Relaxed structures: Pnnm NiSb2(010) on Fm-3m Au(111)

3 cells of NiSb2(010) on 8 of Au(111), with [100] along [1-21]; the film is strained by +0.7% and −2.6% in the plane and +1.0% along its normal. The learned potential PET-MAD placed the film on the substrate, for up to three pairs of terminations. DFT then relaxed up to 6 Å on each side of the interface, with the rest of the substrate held and the rest of the film rigid, and the same atoms of each slab alone.

The interface (40 Au, 12 Ni and 24 Sb atoms), relaxed in r2SCAN+rVV10:
76
Lattice="0 5.0357 0 -11.6294 0 0 0 0 38.4" pbc="T T F"
Au -11.628 1.676 7.664
Au -8.721 1.676 7.664
Au -5.813 1.676 7.664
Au -2.906 1.676 7.664
Au -10.174 4.194 7.664
Au -7.267 4.194 7.664
Au -4.359 4.194 7.664
Au -1.452 4.194 7.664
Au -10.176 2.514 10.092
Au -7.268 2.514 10.092
Au -4.361 2.514 10.092
Au -1.454 2.514 10.092
Au -8.722 5.032 10.092
Au -5.814 5.032 10.092
Au -2.907 5.032 10.092
Au 0 5.032 10.092
Au -10.176 0.839 12.463
Au -7.268 0.839 12.463
Au -4.361 0.839 12.463
Au -1.454 0.839 12.463
Au -8.722 3.357 12.463
Au -5.815 3.357 12.463
Au -2.907 3.357 12.463
Au 0 3.357 12.463
Au -5.815 1.641 14.782
Au -8.717 1.664 14.817
Au -2.913 1.662 14.818
Au -0.001 1.706 14.81
Au -7.311 4.174 14.823
Au -4.318 4.173 14.825
Au -10.206 4.271 14.884
Au -1.424 4.27 14.886
Au -10.183 2.593 17.098
Au -1.449 2.588 17.098
Au -4.366 2.446 17.18
Au -7.269 2.453 17.179
Au -5.817 4.899 17.157
Au -8.598 4.939 17.381
Au -3.038 4.93 17.387
Au -0.006 4.998 17.553
Sb -9.755 1.369 19.416
Sb -1.895 1.373 19.418
Sb -5.827 1.487 19.4
Ni -7.766 0.116 20.324
Ni -3.885 0.118 20.323
Ni -0.011 0.071 20.393
Sb -9.682 3.724 21.132
Sb -1.971 3.726 21.134
Sb -5.825 3.779 21.134
Sb -7.765 1.244 22.544
Sb -3.889 1.244 22.544
Sb -0.012 1.241 22.57
Ni -9.698 2.636 23.448
Ni -5.827 2.641 23.431
Ni -1.957 2.636 23.448
Sb -7.764 4.04 24.338
Sb -3.892 4.04 24.338
Sb -0.013 4.03 24.349
Sb -9.704 1.518 25.707
Sb -5.828 1.518 25.707
Sb -1.951 1.518 25.707
Ni -7.767 0.117 26.602
Ni -3.89 0.117 26.602
Ni -0.014 0.117 26.602
Sb -9.705 3.758 27.465
Sb -5.829 3.758 27.465
Sb -1.952 3.758 27.465
Sb -7.766 1.066 29.056
Sb -3.89 1.066 29.056
Sb -0.013 1.066 29.056
Ni -9.706 2.595 29.61
Ni -5.83 2.595 29.61
Ni -1.953 2.595 29.61
Sb -7.768 3.738 30.741
Sb -3.891 3.738 30.741
Sb -0.015 3.738 30.741

The strained slab of Pnnm NiSb2(010) alone (12 Ni and 24 Sb atoms), relaxed in r2SCAN+rVV10:
36
Lattice="0 5.0357 0 -11.6294 0 0 0 0 25.6" pbc="T T F"
Sb -9.707 1.201 7.102
Sb -5.831 1.201 7.102
Sb -1.955 1.201 7.102
Ni -7.769 0.029 8.185
Ni -3.893 0.029 8.185
Ni -0.016 0.029 8.185
Sb -9.708 3.554 8.758
Sb -5.831 3.554 8.758
Sb -1.955 3.554 8.758
Sb -7.769 1.249 10.305
Sb -3.893 1.249 10.305
Sb -0.016 1.249 10.305
Ni -9.707 2.627 11.222
Ni -5.831 2.627 11.222
Ni -1.955 2.627 11.222
Sb -7.769 4.048 12.107
Sb -3.893 4.048 12.107
Sb -0.016 4.048 12.107
Sb -9.707 1.518 13.483
Sb -5.831 1.518 13.483
Sb -1.954 1.518 13.483
Ni -7.77 0.117 14.379
Ni -3.893 0.117 14.379
Ni -0.017 0.117 14.379
Sb -9.708 3.758 15.242
Sb -5.832 3.758 15.242
Sb -1.955 3.758 15.242
Sb -7.769 1.066 16.833
Sb -3.893 1.066 16.833
Sb -0.016 1.066 16.833
Ni -9.709 2.595 17.387
Ni -5.833 2.595 17.387
Ni -1.956 2.595 17.387
Sb -7.771 3.738 18.517
Sb -3.894 3.738 18.517
Sb -0.018 3.738 18.517
